Relaxed structures from a DFT study of Sb on Co's site in CoSi (P213)

They can include metastable forms and reference structures, such as a clean host or a free molecule. Learned potentials proposed many of the starting structures, and made any amorphous part.

A periodic cell (Co63SbSi64), relaxed in PBEsol:
128
Lattice="0 8.7707 8.7707 8.7707 0 8.7707 8.7707 8.7707 0" pbc="T T T"
Co 5.027 5.035 0.645
Sb 0.669 0.673 0.671
Co 3.767 2.877 1.544
Co 8.134 7.293 1.511
Co 5.934 3.752 2.837
Co 10.322 8.203 2.761
Co 1.543 3.77 2.876
Si 5.066 5.893 2.884
Co 5.889 8.1 2.871
Si 9.452 10.417 3.148
Si 3.707 3.711 3.709
Co 7.221 5.948 3.727
Si 8.071 8.095 3.699
Co 2.874 1.546 3.769
Co 2.836 5.937 3.751
Co 7.201 10.322 3.756
Co 5.032 0.647 5.028
Co 0.643 5.03 5.033
Co 5.03 5.033 5.031
Co 9.405 5.041 5.022
Co 5.021 9.408 5.039
Si 5.89 2.885 5.068
Si 5.881 7.257 5.082
Si 10.271 7.258 5.076
Co 9.41 9.384 5.078
Si 10.31 11.673 5.126
Co 3.749 2.839 5.936
Co 8.097 2.873 5.891
Si 2.882 5.069 5.892
Si 7.254 5.084 5.883
Co 3.726 7.225 5.946
Co 8.116 7.222 5.931
Co 12.505 7.212 5.93
Si 7.252 9.452 5.906
Si 11.662 9.452 5.91
Co 8.129 11.597 5.93
Co 5.944 3.729 7.223
Co 10.319 3.757 7.203
Co 5.93 8.12 7.22
Co 10.318 8.124 7.221
Co 14.663 8.134 7.19
Co 5.928 12.508 7.21
Co 10.319 12.508 7.235
Si 5.081 5.885 7.256
Si 9.449 5.908 7.254
Co 1.51 8.136 7.292
Si 5.074 10.274 7.256
Si 9.452 10.274 7.277
Si 13.843 10.286 7.256
Si 9.445 14.637 7.266
Co 7.291 1.512 8.135
Si 8.092 3.701 8.073
Co 2.87 5.892 8.098
Co 7.219 5.933 8.118
Co 11.594 5.931 8.131
Si 3.698 8.074 8.094
Si 8.08 8.083 8.081
Si 12.45 8.075 8.079
Co 7.22 10.321 8.122
Co 11.603 10.322 8.128
Si 8.077 12.453 8.074
Si 12.479 12.456 8.079
Co 7.188 14.666 8.132
Co 2.759 10.325 8.201
Co 5.038 5.024 9.407
Co 9.381 5.08 9.412
Si 14.634 7.268 9.446
Co 5.077 9.414 9.382
Co 9.409 9.412 9.41
Co 13.756 9.43 9.391
Si 14.662 11.655 9.43
Co 9.389 13.759 9.428
Si 10.413 3.15 9.453
Si 5.905 7.255 9.451
Si 10.271 7.278 9.454
Si 10.274 11.634 9.457
Si 5.908 11.665 9.45
Si 10.351 15.782 9.5
Co 8.199 2.763 10.324
Si 7.254 5.077 10.273
Si 11.67 5.128 10.312
Co 3.754 7.204 10.321
Co 8.121 7.223 10.32
Co 12.504 7.236 10.321
Si 7.275 9.455 10.272
Si 11.631 9.458 10.275
Co 8.126 11.606 10.321
Co 12.515 11.596 10.316
Si 7.255 13.846 10.284
Si 11.685 13.793 10.283
Si 3.147 9.455 10.415
Si 15.778 9.502 10.353
Co 5.928 8.132 11.596
Co 10.319 8.129 11.604
Si 9.455 10.277 11.633
Co 10.314 12.519 11.595
Co 14.711 12.504 11.589
Si 13.843 14.653 11.646
Si 9.449 5.911 11.664
Si 5.124 10.314 11.671
Si 13.79 10.285 11.687
Si 9.429 14.666 11.654
Co 7.209 5.931 12.506
Si 8.072 8.08 12.452
Si 12.453 8.081 12.48
Co 7.233 10.323 12.506
Co 11.593 10.318 12.517
Si 8.078 12.482 12.455
Si 12.465 12.468 12.466
Si 16.827 12.5 12.482
Co 11.587 14.714 12.502
Si 12.48 16.83 12.498
Si 10.282 7.258 13.844
Co 9.427 9.393 13.758
Si 14.65 11.648 13.844
Si 10.282 11.689 13.792
Co 13.788 13.791 13.789
Si 14.649 16.028 13.825
Si 7.265 9.448 14.635
Co 8.131 7.191 14.664
Si 11.652 9.432 14.664
Co 12.501 11.59 14.713
Si 11.645 13.846 14.652
Si 16.025 13.826 14.651
Si 9.499 10.355 15.78
Si 13.823 14.653 16.027
Si 16.736 16.738 16.737
Si 12.497 12.483 16.828
